Relaxed crystal structures

BiCuSCl2 (Cmcm), relaxed in PBE:
{"group": "Cmcm", "cell": {"a": 4.087, "b": 13.151, "c": 8.455}, "sites": [["Bi", "4c", 0, 0.2978, 0.25], ["Cu", "4a", 0, 0, 0], ["S", "4c", 0, 0.9355, 0.25], ["Cl", "8f", 0, 0.3504, 0.5641]]}

Cu5BrCl4 (I-4), relaxed in PBE:
{"group": "I-4", "cell": {"a": 8.668, "c": 5.484}, "sites": [["Br", "2a", 0, 0, 0], ["Cl", "8g", 0.1975, 0.4017, -0.0007], ["Cu", "2c", 0, 0.5, 0.25], ["Cu", "8g", 0.2067, 0.8934, 0.2623]]}

CuBr2Cl4 (C2/m), relaxed in PBE:
{"group": "C2/m", "cell": {"a": 11.185, "b": 9.357, "c": 5.721, "beta": 95.1}, "sites": [["Cu", "2a", 0, 0, 0], ["Br", "4e", 0.25, 0.25, 0], ["Cl", "8j", 0.0933, 0.1733, 0.2358]]}

CuBrCl5 (P-1), relaxed in PBE:
{"group": "P-1", "cell": {"a": 7.57, "b": 7.847, "c": 4.543, "alpha": 101.04, "beta": 100.62, "gamma": 83.34}, "sites": [["Cu", "1a", 0, 0, 0], ["Br", "1f", 0.5, 0, 0.5], ["Cl", "1c", 0, 0.5, 0], ["Cl", "2i", 0.2233, 0.8611, 0.3054], ["Cl", "2i", 1.1465, 0.2467, 0.1411]]}

CuBr2Cl4 (P-1), relaxed in PBE:
{"group": "P-1", "cell": {"a": 7.545, "b": 8.086, "c": 4.61, "alpha": 101.56, "beta": 100.51, "gamma": 83.45}, "sites": [["Cu", "1a", 0, 0, 0], ["Br", "1f", 0.5, 0, 0.5], ["Br", "1c", 0, 0.5, 0], ["Cl", "2i", 0.2235, 0.8639, 0.2954], ["Cl", "2i", 1.1496, 0.2404, 0.1398]]}

CuBrCl8 (P-1), relaxed in PBE:
{"group": "P-1", "cell": {"a": 8.15, "b": 7.886, "c": 7.872, "alpha": 62.32, "beta": 62.51, "gamma": 63.14}, "sites": [["Cu", "1a", 0, 0, 0], ["Br", "1d", 0.5, 0, 0], ["Cl", "1c", 0, 0.5, 0], ["Cl", "1b", 0, 0, 0.5], ["Cl", "2i", 0.301, 0.8097, 0.0771], ["Cl", "2i", 0.0795, 0.3063, 0.8141], ["Cl", "2i", 0.8203, 0.0717, 0.3098]]}

CuBrCl8 (P1), relaxed in PBE:
{"group": "P1", "cell": {"a": 8.293, "b": 7.983, "c": 7.967, "alpha": 61.92, "beta": 62.29, "gamma": 61.27}, "sites": [["Cu", "1a", 0, 0, 0], ["Br", "1a", 0.3178, 0.7777, 0.1022], ["Cl", "1a", 0.5047, 0.9462, 0.0346], ["Cl", "1a", 0.6996, 0.1682, 0.9602], ["Cl", "1a", 0.0426, 0.4796, -0.024], ["Cl", "1a", -0.0194, 0.0261, 0.4898], ["Cl", "1a", 0.1005, 0.2979, 0.8112], ["Cl", "1a", 0.9852, 0.6761, 0.1772], ["Cl", "1a", 0.8192, 0.0946, 0.3019], ["Cl", "1a", 0.172, 0.9559, 0.6881]]}

CuCl9 (R-3), relaxed in PBE:
{"group": "R-3", "cell": {"a": 8.071, "c": 19.082}, "sites": [["Cu", "3a", 0, 0, 0], ["Cl", "9d", 0.5, 0, 0.5], ["Cl", "18f", 0.006, 0.2547, 0.0654]]}
